Relaxed surfaces of Rh4AlBe3 (Im-3m)

Miller indices refer to the conventional cell with roughly a = 5.6 Å. A slab's termination, or an adsorbate's site, needn't be the most stable one. Unless it was free, the lattice is the bulk crystal's, which may come from another functional.

A (110) slab (3 Al, 9 Be and 12 Rh atoms), relaxed in r2SCAN with the first 8 atoms held:
24
Lattice="4.8982 0 0 -1.6327 4.618 0 0 0 24.3383" pbc="T T F"
Al 0 0 11.169
Rh 2.449 0 11.169
Rh -0.816 2.309 11.169
Be 1.633 2.309 11.169
Rh 0.816 1.155 13.169
Be 3.265 1.155 13.169
Be 0 3.464 13.169
Rh 2.449 3.464 13.169
Al 1.633 2.309 7.048
Rh 2.449 0 7.237
Rh -0.816 2.309 7.237
Be 0 0 7.358
Be 3.289 1.138 9.181
Rh 0.833 1.178 9.179
Rh 2.432 3.44 9.179
Be -0.024 3.48 9.181
Rh 2.449 0 15.139
Rh -0.816 2.309 15.139
Be 0 0 15.196
Al 1.633 2.309 15.21
Be 3.27 1.151 16.972
Be -0.005 3.467 16.972
Rh 0.794 1.123 17.169
Rh 2.471 3.495 17.169

A (100) slab (4 Al, 12 Be and 16 Rh atoms), relaxed in r2SCAN with the first 16 atoms held:
32
Lattice="5.6559 0 0 0 5.6559 0 0 0 24.2378" pbc="T T F"
Be 0 0 9.998
Be 2.828 0 9.998
Be 0 2.828 9.998
Al 2.828 2.828 9.998
Rh 1.414 1.414 11.412
Rh 4.242 1.414 11.412
Rh 1.414 4.242 11.412
Rh 4.242 4.242 11.412
Al 0 0 12.826
Be 2.828 0 12.826
Be 0 2.828 12.826
Be 2.828 2.828 12.826
Rh 1.414 1.414 14.24
Rh 4.242 1.414 14.24
Rh 1.414 4.242 14.24
Rh 4.242 4.242 14.24
Al 0 0 7.164
Be 2.828 0 7.503
Be 0 2.828 7.503
Be 2.828 2.828 7.478
Rh 1.407 1.407 8.523
Rh 4.249 1.407 8.523
Rh 1.407 4.249 8.523
Rh 4.249 4.249 8.523
Be 0 0 15.562
Be 2.828 0 15.625
Be 0 2.828 15.625
Al 2.828 2.828 15.745
Rh 1.343 1.343 16.966
Rh 4.313 1.343 16.966
Rh 1.343 4.313 16.966
Rh 4.313 4.313 16.966

A (310) slab (6 Al, 18 Be and 24 Rh atoms), relaxed in r2SCAN with the first 16 atoms held:
48
Lattice="5.6559 0 0 -2.8279 8.9428 0 0 0 24.177" pbc="T T F"
Rh 1.414 1.789 10.747
Rh 4.242 1.789 10.747
Be 0 6.26 10.747
Be 2.828 6.26 10.747
Be 0 0 11.641
Al 2.828 0 11.641
Rh -1.414 4.471 11.641
Rh 1.414 4.471 11.641
Be 0 2.683 12.536
Be 2.828 2.683 12.536
Rh -1.414 7.154 12.536
Rh 1.414 7.154 12.536
Rh 1.414 0.894 13.43
Rh 4.242 0.894 13.43
Be 0 5.366 13.43
Al 2.828 5.366 13.43
Rh 1.483 0.075 7.337
Rh 4.173 0.075 7.337
Be 0 4.255 7.527
Be 2.828 4.262 7.592
Al 2.828 7.181 7.917
Rh 1.438 2.59 8.072
Rh 4.218 2.59 8.072
Be 0 7.256 8.228
Rh -1.41 5.413 8.878
Rh 1.41 5.413 8.878
Be 0 0.812 9.048
Be 2.828 0.807 9.101
Al 0 3.572 9.833
Be 2.828 3.579 9.83
Rh -1.44 8.003 9.883
Rh 1.44 8.003 9.883
Rh 1.402 3.584 14.255
Rh 4.254 3.584 14.255
Be 0 8.052 14.359
Be 2.828 8.059 14.355
Al 0 1.809 15.245
Be 2.828 1.875 15.16
Rh -1.403 6.21 15.299
Rh 1.403 6.21 15.299
Be 2.828 4.411 15.916
Be 0 4.392 15.954
Rh 1.45 0.042 16.106
Rh 4.206 0.042 16.106
Be 2.828 7.371 16.604
Rh 1.471 2.803 16.873
Rh 4.185 2.803 16.873
Al 0 7.211 16.992

A (211) slab (5 Al, 15 Be and 20 Rh atoms), relaxed in r2SCAN with the first 16 atoms held:
40
Lattice="4.8982 0 0 0 7.9986 0 0 0 24.7305" pbc="T T F"
Al 1.633 0 10.634
Rh 4.082 0 10.634
Be 1.633 3.999 10.634
Rh 4.082 3.999 10.634
Be 0 2 11.788
Rh 2.449 2 11.788
Be 0 5.999 11.788
Rh 2.449 5.999 11.788
Rh 0.816 0 12.943
Be 3.265 0 12.943
Rh 0.816 3.999 12.943
Al 3.265 3.999 12.943
Be 1.633 2 14.097
Rh 4.082 2 14.097
Be 1.633 5.999 14.097
Rh 4.082 5.999 14.097
Rh 4.13 1.816 7.286
Rh 4.13 6.183 7.286
Be 1.757 2.001 7.517
Be 1.757 5.998 7.517
Al 0.033 3.999 8.122
Rh 2.412 0 8.298
Rh 2.479 3.999 8.302
Be 0.068 0 8.47
Rh 0.805 2.043 9.533
Be 3.26 2.005 9.495
Rh 0.805 5.956 9.533
Be 3.26 5.994 9.495
Rh 2.429 0 15.182
Be 4.879 3.999 15.22
Al 4.877 0 15.289
Rh 2.406 3.999 15.253
Be 3.234 1.98 16.332
Be 3.234 6.018 16.332
Rh 0.831 2.007 16.459
Rh 0.831 5.991 16.459
Be 1.604 0 17.253
Rh 4.086 3.999 17.432
Rh 3.945 0 17.52
Al 1.673 3.999 17.64
